Relaxed crystal structures

KLi2EuTe4 (I4mm), relaxed in r2SCAN+rVV10:
{"group": "I4mm", "cell": {"a": 4.455, "c": 23.235}, "sites": [["K", "2a", 0, 0, 0], ["Li", "4b", 0, 0.5, 0.1334], ["Eu", "2a", 0, 0, 0.7646], ["Te", "2a", 0, 0, 0.2129], ["Te", "2a", 0, 0, 0.5698], ["Te", "4b", 0, 0.5, 0.3725]]}

KNb3Te6 (P-62m), relaxed in r2SCAN+rVV10:
{"group": "P-62m", "cell": {"a": 6.444, "c": 9.12}, "sites": [["K", "1b", 0, 0, 0.5], ["Nb", "3f", 0.6661, 0, 0], ["Te", "6i", 0.3355, 0, 0.1981]]}

KHf3Te6 (P-31m), relaxed in r2SCAN+rVV10:
{"group": "P-31m", "cell": {"a": 6.917, "c": 8.662}, "sites": [["K", "1b", 0, 0, 0.5], ["Hf", "1a", 0, 0, 0], ["Hf", "2c", "1/3", "2/3", 0], ["Te", "6k", 0.336, 0, 0.2009]]}

KHf3Te6 (R-3), no spin, relaxed in r2SCAN+rVV10:
{"group": "R-3", "cell": {"a": 6.915, "c": 25.955}, "sites": [["K", "3a", 0, 0, 0], ["Hf", "3b", 0, 0, 0.5], ["Hf", "6c", 0, 0, 0.1658], ["Te", "18f", 0.3379, 0.001, 0.0996]]}

KYTi2Te6 (P-31m), relaxed in r2SCAN+rVV10:
{"group": "P-31m", "cell": {"a": 6.962, "c": 8.333}, "sites": [["K", "1b", 0, 0, 0.5], ["Y", "1a", 0, 0, 0], ["Ti", "2c", "1/3", "2/3", 0], ["Te", "6k", 0.3628, 0, 0.2029]]}

KIr3Te6 (R-3), no spin, relaxed in r2SCAN+rVV10:
{"group": "R-3", "cell": {"a": 6.728, "c": 24.435}, "sites": [["K", "3a", 0, 0, 0], ["Ir", "3b", 0, 0, 0.5], ["Ir", "6c", 0, 0, 0.1644], ["Te", "18f", 0.3415, 0.0028, 0.1083]]}

K2Ir3Te6 (R-3), relaxed in r2SCAN+rVV10:
{"group": "R-3", "cell": {"a": 6.901, "c": 23.744}, "sites": [["K", "6c", 0, 0, 0.3326], ["Ir", "3b", 0, 0, 0.5], ["Ir", "6c", 0, 0, 0.1685], ["Te", "18f", 0.3267, -0.0024, 0.1096]]}

K2PtIr2Te6 (R-3), no spin, relaxed in r2SCAN+rVV10:
{"group": "R-3", "cell": {"a": 6.984, "c": 23.477}, "sites": [["K", "6c", 0, 0, 0.333], ["Pt", "3b", 0, 0, 0.5], ["Ir", "6c", 0, 0, 0.1682], ["Te", "18f", 0.3273, 0.0003, 0.1098]]}

K3Au4Te4 (P-6m2), no spin, relaxed in r2SCAN+rVV10:
{"group": "P-6m2", "cell": {"a": 9.198, "c": 4.993}, "sites": [["K", "3k", 0.501, 0.499, 0.5], ["Au", "3j", 0.1662, 0.8338, 0], ["Au", "1e", "2/3", "1/3", 0], ["Te", "3j", 0.8341, 0.1659, 0], ["Te", "1c", "1/3", "2/3", 0]]}

KRh2Te2 (I4/mmm), no spin, relaxed in r2SCAN+rVV10:
{"group": "I4/mmm", "cell": {"a": 4.088, "c": 14.624}, "sites": [["K", "2a", 0, 0, 0], ["Rh", "4d", 0, 0.5, 0.25], ["Te", "4e", 0, 0, 0.3606]]}

KZr3Te6 (R-3), relaxed in r2SCAN+rVV10:
{"group": "R-3", "cell": {"a": 6.946, "c": 26.071}, "sites": [["K", "3a", 0, 0, 0], ["Zr", "3b", 0, 0, 0.5], ["Zr", "6c", 0, 0, 0.1657], ["Te", "18f", 0.3383, 0.0011, 0.0988]]}

KZr3Te6 (R-3), relaxed in r2SCAN:
{"group": "R-3", "cell": {"a": 6.991, "c": 26.712}, "sites": [["K", "3a", 0, 0, 0], ["Zr", "3b", 0, 0, 0.5], ["Zr", "6c", 0, 0, 0.1662], ["Te", "18f", 0.3363, 0.0005, 0.1007]]}

KAuTe (P63/mmc), relaxed in HSE06:
{"group": "P6_3/mmc", "cell": {"a": 4.711, "c": 9.971}, "sites": [["K", "2a", 0, 0, 0], ["Au", "2c", "1/3", "2/3", 0.25], ["Te", "2d", "1/3", "2/3", 0.75]]}
